Relaxed structures from a DFT study of the reaction Si2H6(g) → Si2H5* + H* (dissociative adsorption) at the two atoms of one dimer (bare Si and bare Si) on clean Si(001)-2×1, with one As atom just under the site

They can include metastable forms and reference structures, such as a clean host or a free molecule. Learned potentials proposed many of the starting structures, and made any amorphous part.

A slab (AsH32Si111, net moment 1 μB), relaxed in r2SCAN+rVV10 with the first 64 atoms held:
144
Lattice="15.3748 0 0 0 15.3748 0 0 0 27.5" pbc="T T F"
H 1.922 0.789 6
H 5.766 0.789 6
H 9.609 0.789 6
H 13.453 0.789 6
H 1.922 3.055 6
H 5.766 3.055 6
H 9.609 3.055 6
H 13.453 3.055 6
H 1.922 4.633 6
H 5.766 4.633 6
H 9.609 4.633 6
H 13.453 4.633 6
H 1.922 6.899 6
H 5.766 6.899 6
H 9.609 6.899 6
H 13.453 6.899 6
H 1.922 8.476 6
H 5.766 8.476 6
H 9.609 8.476 6
H 13.453 8.476 6
H 1.922 10.742 6
H 5.766 10.742 6
H 9.609 10.742 6
H 13.453 10.742 6
H 1.922 12.32 6
H 5.766 12.32 6
H 9.609 12.32 6
H 13.453 12.32 6
H 1.922 14.586 6
H 5.766 14.586 6
H 9.609 14.586 6
H 13.453 14.586 6
Si 1.922 1.922 6.968
Si 5.766 1.922 6.968
Si 9.609 1.922 6.968
Si 13.453 1.922 6.968
Si 1.922 5.766 6.968
Si 5.766 5.766 6.968
Si 9.609 5.766 6.968
Si 13.453 5.766 6.968
Si 1.922 9.609 6.968
Si 5.766 9.609 6.968
Si 9.609 9.609 6.968
Si 13.453 9.609 6.968
Si 1.922 13.453 6.968
Si 5.766 13.453 6.968
Si 9.609 13.453 6.968
Si 13.453 13.453 6.968
Si 0 1.922 8.327
Si 3.844 1.922 8.327
Si 7.687 1.922 8.327
Si 11.531 1.922 8.327
Si 0 5.766 8.327
Si 3.844 5.766 8.327
Si 7.687 5.766 8.327
Si 11.531 5.766 8.327
Si 0 9.609 8.327
Si 3.844 9.609 8.327
Si 7.687 9.609 8.327
Si 11.531 9.609 8.327
Si 0 13.453 8.327
Si 3.844 13.453 8.327
Si 7.687 13.453 8.327
Si 11.531 13.453 8.327
Si 7.629 0 9.686
Si 11.542 0.002 9.687
Si 15.308 0 9.681
Si 3.895 3.842 9.674
Si 7.67 3.843 9.678
Si 11.583 3.844 9.689
Si 15.352 3.844 9.683
Si 3.861 7.686 9.684
Si 7.638 7.688 9.682
Si 11.557 7.688 9.682
Si 15.317 7.688 9.68
Si 3.91 11.531 9.682
Si 7.677 11.531 9.688
Si 11.588 11.531 9.688
Si 15.359 11.532 9.685
Si 3.857 15.373 9.685
Si 1.947 3.841 10.939
Si 1.896 7.688 10.944
Si 9.593 7.721 10.945
Si 1.956 11.532 10.939
Si 1.887 15.373 10.941
Si 9.579 0 10.955
Si 9.622 3.834 10.957
Si 9.637 11.539 10.961
Si 13.422 0.002 11.141
Si 5.788 3.814 11.119
Si 13.476 3.845 11.141
Si 5.747 7.704 11.133
Si 13.433 7.695 11.138
Si 5.798 11.528 11.139
Si 13.482 11.536 11.14
Si 5.735 15.36 11.137
Si 9.677 5.788 12.225
Si 1.912 1.921 12.265
Si 9.601 1.919 12.29
Si 1.93 5.762 12.264
Si 1.93 9.612 12.267
Si 9.628 9.623 12.293
Si 1.922 13.451 12.27
Si 9.608 13.46 12.283
Si 5.746 1.907 12.542
Si 13.446 1.924 12.549
Si 5.712 5.747 12.486
Si 13.462 5.773 12.538
Si 13.462 9.614 12.547
Si 13.45 13.457 12.549
Si 5.777 9.613 12.557
Si 5.771 13.443 12.554
As 7.81 5.816 13.744
Si 0.099 1.814 13.804
Si 7.759 1.758 13.802
Si 3.724 2.023 13.798
Si 11.421 2.023 13.807
Si 3.737 5.646 13.819
Si 11.434 5.696 13.793
Si 0.114 5.872 13.8
Si 0.114 9.503 13.798
Si 7.806 9.495 13.802
Si 3.745 9.719 13.801
Si 11.446 9.73 13.804
Si 3.741 13.339 13.804
Si 11.428 13.358 13.804
Si 7.796 13.536 13.807
Si 0.103 13.558 13.802
Si 10.541 -0.001 14.528
Si 8.732 3.742 14.455
Si 0.987 3.84 14.539
Si 2.861 7.69 14.532
Si 0.992 11.532 14.537
Si 8.693 11.514 14.52
Si 2.848 15.364 14.532
Si 10.594 7.717 14.559
Si 10.912 3.869 15.247
Si 3.213 3.829 15.273
Si 0.639 7.687 15.256
Si 8.342 7.692 15.304
Si 3.217 11.528 15.265
Si 10.908 11.542 15.252
Si 8.321 15.347 15.271
Si 0.625 15.372 15.259

A slab (AsH38Si113, net moment 1 μB), relaxed in r2SCAN+rVV10 with the first 64 atoms held:
152
Lattice="15.3748 0 0 0 15.3748 0 0 0 27.5" pbc="T T F"
H 1.922 0.789 6
H 5.766 0.789 6
H 9.609 0.789 6
H 13.453 0.789 6
H 1.922 3.055 6
H 5.766 3.055 6
H 9.609 3.055 6
H 13.453 3.055 6
H 1.922 4.633 6
H 5.766 4.633 6
H 9.609 4.633 6
H 13.453 4.633 6
H 1.922 6.899 6
H 5.766 6.899 6
H 9.609 6.899 6
H 13.453 6.899 6
H 1.922 8.476 6
H 5.766 8.476 6
H 9.609 8.476 6
H 13.453 8.476 6
H 1.922 10.742 6
H 5.766 10.742 6
H 9.609 10.742 6
H 13.453 10.742 6
H 1.922 12.32 6
H 5.766 12.32 6
H 9.609 12.32 6
H 13.453 12.32 6
H 1.922 14.586 6
H 5.766 14.586 6
H 9.609 14.586 6
H 13.453 14.586 6
Si 1.922 1.922 6.968
Si 5.766 1.922 6.968
Si 9.609 1.922 6.968
Si 13.453 1.922 6.968
Si 1.922 5.766 6.968
Si 5.766 5.766 6.968
Si 9.609 5.766 6.968
Si 13.453 5.766 6.968
Si 1.922 9.609 6.968
Si 5.766 9.609 6.968
Si 9.609 9.609 6.968
Si 13.453 9.609 6.968
Si 1.922 13.453 6.968
Si 5.766 13.453 6.968
Si 9.609 13.453 6.968
Si 13.453 13.453 6.968
Si 0 1.922 8.327
Si 3.844 1.922 8.327
Si 7.687 1.922 8.327
Si 11.531 1.922 8.327
Si 0 5.766 8.327
Si 3.844 5.766 8.327
Si 7.687 5.766 8.327
Si 11.531 5.766 8.327
Si 0 9.609 8.327
Si 3.844 9.609 8.327
Si 7.687 9.609 8.327
Si 11.531 9.609 8.327
Si 0 13.453 8.327
Si 3.844 13.453 8.327
Si 7.687 13.453 8.327
Si 11.531 13.453 8.327
Si 7.63 0.001 9.69
Si 11.544 0.002 9.692
Si 15.313 0 9.686
Si 3.89 3.842 9.678
Si 7.669 3.842 9.678
Si 11.589 3.845 9.687
Si 15.356 3.844 9.684
Si 3.858 7.687 9.68
Si 7.629 7.688 9.673
Si 11.563 7.688 9.677
Si 15.324 7.688 9.681
Si 3.9 11.53 9.686
Si 7.67 11.532 9.686
Si 11.59 11.53 9.687
Si 15.359 11.531 9.686
Si 3.855 15.373 9.686
Si 1.944 3.837 10.95
Si 9.625 3.835 10.949
Si 1.902 7.689 10.948
Si 9.589 7.723 10.919
Si 9.633 11.541 10.949
Si 9.58 0.005 10.965
Si 1.948 11.529 10.953
Si 1.891 15.371 10.952
Si 13.423 0.002 11.146
Si 5.788 3.813 11.12
Si 13.478 3.843 11.142
Si 5.743 7.706 11.127
Si 13.437 7.695 11.135
Si 5.793 11.53 11.139
Si 13.481 11.535 11.141
Si 5.735 15.361 11.138
Si 9.665 5.795 12.202
Si 1.917 1.918 12.276
Si 9.608 1.93 12.303
Si 1.937 5.764 12.262
Si 1.927 9.606 12.277
Si 9.612 9.621 12.265
Si 1.923 13.45 12.278
Si 9.616 13.455 12.287
Si 5.74 1.906 12.544
Si 5.707 5.752 12.478
Si 13.468 5.773 12.535
Si 13.462 9.611 12.546
Si 13.454 1.926 12.555
Si 5.772 9.611 12.551
Si 5.764 13.444 12.554
Si 13.455 13.454 12.553
As 7.809 5.827 13.73
Si 0.104 1.815 13.808
Si 7.755 1.764 13.803
Si 3.725 2.019 13.808
Si 11.431 2.031 13.818
Si 3.74 5.647 13.817
Si 11.418 5.701 13.765
Si 0.124 5.865 13.788
Si 0.111 9.504 13.804
Si 7.802 9.475 13.792
Si 3.746 9.718 13.802
Si 11.419 9.723 13.769
Si 3.738 13.345 13.806
Si 11.434 13.351 13.811
Si 7.795 13.523 13.803
Si 0.106 13.556 13.805
Si 0.99 3.838 14.533
Si 8.71 3.753 14.487
Si 2.886 7.688 14.527
Si 0.988 11.532 14.535
Si 8.691 11.496 14.528
Si 2.855 15.367 14.542
Si 10.562 0 14.555
Si 10.626 7.718 14.674
Si 10.907 3.893 15.24
Si 0.659 7.677 15.242
Si 10.912 11.518 15.248
Si 3.214 3.833 15.274
Si 8.289 7.681 15.326
Si 3.211 11.529 15.26
Si 8.33 15.343 15.253
Si 0.628 15.371 15.26
H 13.253 8.875 16.241
H 11.216 7.577 16.343
H 13.906 5.163 16.358
Si 12.528 7.931 17.118
Si 13.57 5.892 17.605
H 11.985 8.634 18.306
H 12.624 5.097 18.425
H 14.795 6.186 18.387

A slab (AsH38Si113, net moment 1 μB), relaxed in r2SCAN+rVV10 with the first 64 atoms held:
152
Lattice="15.3748 0 0 0 15.3748 0 0 0 27.5" pbc="T T F"
H 1.922 0.789 6
H 5.766 0.789 6
H 9.609 0.789 6
H 13.453 0.789 6
H 1.922 3.055 6
H 5.766 3.055 6
H 9.609 3.055 6
H 13.453 3.055 6
H 1.922 4.633 6
H 5.766 4.633 6
H 9.609 4.633 6
H 13.453 4.633 6
H 1.922 6.899 6
H 5.766 6.899 6
H 9.609 6.899 6
H 13.453 6.899 6
H 1.922 8.476 6
H 5.766 8.476 6
H 9.609 8.476 6
H 13.453 8.476 6
H 1.922 10.742 6
H 5.766 10.742 6
H 9.609 10.742 6
H 13.453 10.742 6
H 1.922 12.32 6
H 5.766 12.32 6
H 9.609 12.32 6
H 13.453 12.32 6
H 1.922 14.586 6
H 5.766 14.586 6
H 9.609 14.586 6
H 13.453 14.586 6
Si 1.922 1.922 6.968
Si 5.766 1.922 6.968
Si 9.609 1.922 6.968
Si 13.453 1.922 6.968
Si 1.922 5.766 6.968
Si 5.766 5.766 6.968
Si 9.609 5.766 6.968
Si 13.453 5.766 6.968
Si 1.922 9.609 6.968
Si 5.766 9.609 6.968
Si 9.609 9.609 6.968
Si 13.453 9.609 6.968
Si 1.922 13.453 6.968
Si 5.766 13.453 6.968
Si 9.609 13.453 6.968
Si 13.453 13.453 6.968
Si 0 1.922 8.327
Si 3.844 1.922 8.327
Si 7.687 1.922 8.327
Si 11.531 1.922 8.327
Si 0 5.766 8.327
Si 3.844 5.766 8.327
Si 7.687 5.766 8.327
Si 11.531 5.766 8.327
Si 0 9.609 8.327
Si 3.844 9.609 8.327
Si 7.687 9.609 8.327
Si 11.531 9.609 8.327
Si 0 13.453 8.327
Si 3.844 13.453 8.327
Si 7.687 13.453 8.327
Si 11.531 13.453 8.327
Si 3.857 -0.001 9.687
Si 7.633 0.001 9.692
Si 11.543 0.002 9.692
Si 15.31 0.001 9.686
Si 3.89 3.842 9.678
Si 7.662 3.841 9.676
Si 11.584 3.844 9.686
Si 15.354 3.843 9.682
Si 3.861 7.688 9.68
Si 7.629 7.689 9.675
Si 11.562 7.688 9.676
Si 15.323 7.689 9.679
Si 3.906 11.53 9.686
Si 7.674 11.53 9.69
Si 11.588 11.53 9.687
Si 15.361 11.531 9.685
Si 1.89 0 10.95
Si 1.943 3.841 10.948
Si 9.616 3.824 10.944
Si 1.902 7.692 10.944
Si 9.589 7.721 10.921
Si 1.952 11.532 10.949
Si 9.582 0.003 10.97
Si 9.637 11.532 10.959
Si 13.421 0.003 11.146
Si 5.785 3.816 11.124
Si 13.476 3.841 11.136
Si 5.744 7.708 11.13
Si 13.437 7.697 11.132
Si 5.795 11.526 11.145
Si 13.481 11.537 11.137
Si 5.736 15.361 11.14
Si 9.651 5.783 12.186
Si 1.911 1.922 12.275
Si 9.605 1.929 12.31
Si 1.933 5.769 12.258
Si 1.929 9.608 12.271
Si 9.621 9.61 12.282
Si 1.921 13.453 12.274
Si 9.616 13.452 12.287
Si 5.741 1.908 12.546
Si 5.703 5.758 12.486
Si 13.465 5.771 12.522
Si 13.463 9.615 12.541
Si 13.446 1.928 12.554
Si 5.774 9.607 12.563
Si 5.766 13.443 12.557
Si 13.453 13.454 12.551
Si 11.41 5.694 13.73
As 7.809 5.832 13.73
Si 0.096 1.819 13.806
Si 7.753 1.768 13.806
Si 3.722 2.024 13.804
Si 11.429 2.039 13.826
Si 3.729 5.659 13.821
Si 0.116 5.868 13.781
Si 0.111 9.509 13.795
Si 7.808 9.471 13.807
Si 3.739 9.715 13.808
Si 11.438 9.724 13.79
Si 3.736 13.348 13.804
Si 11.432 13.355 13.808
Si 7.797 13.522 13.806
Si 0.103 13.554 13.802
Si 0.982 3.842 14.531
Si 8.696 3.761 14.495
Si 2.853 7.695 14.543
Si 0.989 11.533 14.533
Si 8.695 11.496 14.531
Si 2.846 15.371 14.535
Si 10.564 0.005 14.553
Si 10.646 7.704 14.657
Si 10.901 3.912 15.236
Si 0.615 7.682 15.246
Si 10.915 11.527 15.25
Si 3.206 3.837 15.268
Si 8.321 7.676 15.33
Si 3.213 11.533 15.26
Si 8.336 15.343 15.254
Si 0.624 15.373 15.252
H 13.868 5.032 16.166
H 11.573 7.531 16.173
Si 13.508 5.369 17.566
Si 11.936 7.111 17.63
H 12.909 4.189 18.236
H 10.634 6.762 18.24
H 12.444 8.389 18.185
H 14.723 5.809 18.297

A slab (AsH38Si113, net moment 1 μB), relaxed in r2SCAN+rVV10 with the first 64 atoms held:
152
Lattice="15.3748 0 0 0 15.3748 0 0 0 27.5" pbc="T T F"
H 1.922 0.789 6
H 5.766 0.789 6
H 9.609 0.789 6
H 13.453 0.789 6
H 1.922 3.055 6
H 5.766 3.055 6
H 9.609 3.055 6
H 13.453 3.055 6
H 1.922 4.633 6
H 5.766 4.633 6
H 9.609 4.633 6
H 13.453 4.633 6
H 1.922 6.899 6
H 5.766 6.899 6
H 9.609 6.899 6
H 13.453 6.899 6
H 1.922 8.476 6
H 5.766 8.476 6
H 9.609 8.476 6
H 13.453 8.476 6
H 1.922 10.742 6
H 5.766 10.742 6
H 9.609 10.742 6
H 13.453 10.742 6
H 1.922 12.32 6
H 5.766 12.32 6
H 9.609 12.32 6
H 13.453 12.32 6
H 1.922 14.586 6
H 5.766 14.586 6
H 9.609 14.586 6
H 13.453 14.586 6
Si 1.922 1.922 6.968
Si 5.766 1.922 6.968
Si 9.609 1.922 6.968
Si 13.453 1.922 6.968
Si 1.922 5.766 6.968
Si 5.766 5.766 6.968
Si 9.609 5.766 6.968
Si 13.453 5.766 6.968
Si 1.922 9.609 6.968
Si 5.766 9.609 6.968
Si 9.609 9.609 6.968
Si 13.453 9.609 6.968
Si 1.922 13.453 6.968
Si 5.766 13.453 6.968
Si 9.609 13.453 6.968
Si 13.453 13.453 6.968
Si 0 1.922 8.327
Si 3.844 1.922 8.327
Si 7.687 1.922 8.327
Si 11.531 1.922 8.327
Si 0 5.766 8.327
Si 3.844 5.766 8.327
Si 7.687 5.766 8.327
Si 11.531 5.766 8.327
Si 0 9.609 8.327
Si 3.844 9.609 8.327
Si 7.687 9.609 8.327
Si 11.531 9.609 8.327
Si 0 13.453 8.327
Si 3.844 13.453 8.327
Si 7.687 13.453 8.327
Si 11.531 13.453 8.327
Si 3.859 0 9.687
Si 7.628 0.001 9.684
Si 11.545 0.001 9.687
Si 15.308 0.001 9.683
Si 3.893 3.841 9.673
Si 7.667 3.841 9.672
Si 11.589 3.844 9.684
Si 15.35 3.844 9.685
Si 3.861 7.687 9.684
Si 7.641 7.687 9.683
Si 11.56 7.69 9.682
Si 15.314 7.687 9.684
Si 3.911 11.531 9.683
Si 7.678 11.532 9.689
Si 11.585 11.53 9.692
Si 15.355 11.532 9.687
Si 9.58 0.004 10.95
Si 1.946 3.841 10.939
Si 9.623 3.833 10.936
Si 1.895 7.687 10.945
Si 9.598 7.719 10.944
Si 1.955 11.531 10.937
Si 1.887 15.372 10.942
Si 9.634 11.53 10.968
Si 13.422 0.002 11.144
Si 5.785 3.814 11.113
Si 13.475 3.848 11.145
Si 5.748 7.706 11.13
Si 13.432 7.692 11.146
Si 5.8 11.528 11.141
Si 13.478 11.531 11.147
Si 5.738 15.366 11.14
Si 9.706 5.777 12.205
Si 1.913 1.922 12.266
Si 9.601 1.925 12.274
Si 1.932 5.76 12.268
Si 1.931 9.611 12.269
Si 9.632 9.614 12.307
Si 1.923 13.45 12.269
Si 9.604 13.462 12.278
Si 5.755 1.914 12.547
Si 5.718 5.746 12.476
Si 13.437 1.926 12.552
Si 13.445 5.77 12.552
Si 5.786 9.613 12.561
Si 13.452 9.611 12.56
Si 5.774 13.447 12.554
Si 13.45 13.456 12.552
As 7.836 5.828 13.69
Si 0.096 1.815 13.803
Si 7.786 1.8 13.786
Si 3.729 2.025 13.798
Si 11.408 2.049 13.809
Si 3.746 5.649 13.817
Si 11.414 5.696 13.805
Si 0.109 5.873 13.801
Si 0.113 9.504 13.801
Si 7.807 9.481 13.823
Si 3.751 9.72 13.797
Si 11.43 9.68 13.814
Si 3.744 13.34 13.8
Si 11.423 13.364 13.806
Si 0.106 13.554 13.803
Si 7.797 13.551 13.814
Si 10.533 0.016 14.528
Si 0.986 3.841 14.536
Si 2.87 7.692 14.535
Si 1.003 11.529 14.537
Si 8.682 11.514 14.536
Si 2.855 15.367 14.532
Si 8.66 3.795 14.653
Si 10.696 7.69 14.791
Si 10.898 11.53 15.218
Si 8.312 0.004 15.259
Si 3.214 3.831 15.27
Si 10.942 3.874 15.288
Si 0.647 7.688 15.255
Si 8.346 7.652 15.297
Si 3.23 11.528 15.264
Si 0.633 15.371 15.254
H 7.862 4.025 16.221
H 5.942 5.445 16.53
Si 6.982 4.73 17.305
H 6.4 3.536 17.966
H 9.758 6.099 17.977
Si 8.433 6.004 18.63
H 7.832 7.341 18.837
H 8.575 5.303 19.933
